Relaxed crystal structures

Lu2SnTe4 (P63/mmc), relaxed in r2SCAN+rVV10:
{"group": "P6_3/mmc", "cell": {"a": 4.278, "c": 28.951}, "sites": [["Lu", "4e", 0, 0, 0.1115], ["Sn", "2c", "1/3", "2/3", 0.25], ["Te", "4f", "1/3", "2/3", 0.058], ["Te", "4f", "1/3", "2/3", 0.6795]]}

Lu2SnTe4 (Pnma), relaxed in r2SCAN+rVV10:
{"group": "Pnma", "cell": {"a": 14.152, "b": 4.316, "c": 14.669}, "sites": [["Sn", "4c", 0.3745, 0.25, 0.4282], ["Lu", "4c", 0.1582, 0.25, 0.2003], ["Lu", "4c", 0.1043, 0.25, 0.5776], ["Te", "4c", 0.2585, 0.25, 0.02], ["Te", "4c", 0.0364, 0.25, 0.3768], ["Te", "4c", 0.2098, 0.25, 0.7557], ["Te", "4c", 0.4663, 0.25, 0.6147]]}

Lu2SnTe4 (C2/m), relaxed in r2SCAN+rVV10:
{"group": "C2/m", "cell": {"a": 14.837, "b": 4.306, "c": 7.381, "beta": 99.26}, "sites": [["Sn", "2a", 0, 0, 0], ["Lu", "4i", 0.2541, 0, 0.7443], ["Te", "4i", 0.1322, 0.5, 0.8763], ["Te", "4i", 0.37, 0.5, 0.6201]]}

Lu2SnTe4 (Pnma), relaxed in r2SCAN+rVV10:
{"group": "Pnma", "cell": {"a": 13.61, "b": 4.273, "c": 15.534}, "sites": [["Sn", "4c", 0.7222, 0.25, 0.683], ["Lu", "4c", 0.4136, 0.25, 0.0831], ["Lu", "4c", 0.4378, 0.25, 0.617], ["Te", "4c", 0.2083, 0.25, 0.1664], ["Te", "4c", 0.1282, 0.25, 0.4566], ["Te", "4c", 0.5381, 0.25, 0.7864], ["Te", "4c", 0.4081, 0.25, 0.4255]]}

Lu2SnTe4 (C2/m), relaxed in r2SCAN+rVV10:
{"group": "C2/m", "cell": {"a": 7.452, "b": 13.017, "c": 14.404, "beta": 100.02}, "sites": [["Sn", "2a", 0, 0, 0], ["Sn", "4g", 0, 0.329, 0], ["Lu", "8j", 0.7545, 0.3361, 0.2593], ["Lu", "4h", 0, 0.1635, 0.5], ["Te", "4i", 0.3754, 0, 0.1409], ["Te", "8j", 0.3825, 0.3286, 0.1347], ["Te", "4i", 0.1239, 0, 0.3787], ["Te", "8j", 0.1266, 0.3277, 0.3794]]}

Lu2SnTe4 (P4122), relaxed in r2SCAN+rVV10:
{"group": "P4_122", "cell": {"a": 8.694, "c": 12.331}, "sites": [["Lu", "4a", 0, 0.26, 0], ["Lu", "4b", 0.5, 0.2572, 0], ["Sn", "4a", 0, 0.7426, 0], ["Te", "8d", 0.2499, 0.0123, 0.9964], ["Te", "8d", 0.2515, 0.4977, 0.9952]]}

Lu2SnTe4 (P2/c), relaxed in r2SCAN+rVV10:
{"group": "P2/c", "cell": {"a": 7.51, "b": 8.567, "c": 7.522, "beta": 110.52}, "sites": [["Sn", "2e", 0, 0.1352, 0.25], ["Lu", "2e", 0, 0.6208, 0.25], ["Lu", "2f", 0.5, 0.868, 0.25], ["Te", "4g", 0.2655, 0.1315, 1.0036], ["Te", "4g", 0.2515, 0.6159, 0.0166]]}

CaLu2Te4 (P2/c), relaxed in r2SCAN+rVV10:
{"group": "P2/c", "cell": {"a": 7.506, "b": 8.555, "c": 7.549, "beta": 110.85}, "sites": [["Ca", "2e", 0, 0.1313, 0.25], ["Lu", "2e", 0, 0.6194, 0.25], ["Lu", "2f", 0.5, 0.8665, 0.25], ["Te", "4g", 0.2646, 0.1288, 0.9991], ["Te", "4g", 0.2496, 0.6165, 0.0178]]}

CaLu2Te4 (C2/m), relaxed in r2SCAN+rVV10:
{"group": "C2/m", "cell": {"a": 14.718, "b": 4.309, "c": 7.402, "beta": 99.67}, "sites": [["Ca", "2a", 0, 0, 0], ["Lu", "4i", 0.2518, 0, 0.7434], ["Te", "4i", 0.1313, 0.5, 0.8753], ["Te", "4i", 0.3696, 0.5, 0.6217]]}

Lu2SnTe4 (P2/c), relaxed in r2SCAN+rVV10:
{"group": "P2/c", "cell": {"a": 7.765, "b": 8.569, "c": 7.418, "beta": 108.72}, "sites": [["Sn", "2e", 0, 0.1447, 0.25], ["Lu", "2f", 0.5, 0.3747, 0.25], ["Lu", "2f", 0.5, 0.8701, 0.25], ["Te", "4g", 0.2625, 0.1231, 0.004], ["Te", "4g", 0.2646, 0.6218, 0.004]]}

Lu2SnTe4 (C2/c), relaxed in r2SCAN+rVV10:
{"group": "C2/c", "cell": {"a": 15.49, "b": 8.551, "c": 7.416, "beta": 108.49}, "sites": [["Sn", "4e", 0, 0.1446, 0.25], ["Lu", "8f", 0.2499, 0.3726, 0.2591], ["Te", "8f", 0.1316, 0.1249, 0.0023], ["Te", "8f", 0.131, 0.6209, 0.0079]]}

Lu2SnTe4 (C2/m), relaxed in r2SCAN+rVV10:
{"group": "C2/m", "cell": {"a": 7.42, "b": 12.87, "c": 14.844, "beta": 99.7}, "sites": [["Sn", "4g", 0, 0.3329, 0], ["Sn", "2d", 0.5, 0, 0.5], ["Lu", "4i", 0.7478, 0, 0.2558], ["Lu", "8j", 0.7552, 0.3328, 0.2553], ["Te", "4i", 0.3764, 0, 0.1312], ["Te", "8j", 0.3784, 0.3344, 0.1319], ["Te", "4i", 0.1228, 0, 0.368], ["Te", "8j", 0.1255, 0.3321, 0.3705]]}

Lu2SnTe4 (P2/c), relaxed in r2SCAN+rVV10:
{"group": "P2/c", "cell": {"a": 7.491, "b": 17.378, "c": 7.479, "beta": 110.16}, "sites": [["Lu", "2e", 0, 0.0628, 0.25], ["Lu", "2e", 0, 0.3018, 0.25], ["Lu", "2e", 0, 0.8185, 0.25], ["Lu", "2f", 0.5, 0.1813, 0.25], ["Sn", "2e", 0, 0.5492, 0.25], ["Sn", "2f", 0.5, 0.4391, 0.25], ["Te", "4g", 0.2468, 0.3031, 0.0052], ["Te", "4g", 0.2464, 0.0606, 0.0029], ["Te", "4g", 0.2495, 0.4279, 0.5002], ["Te", "4g", 0.2545, 0.182, 0.5032]]}
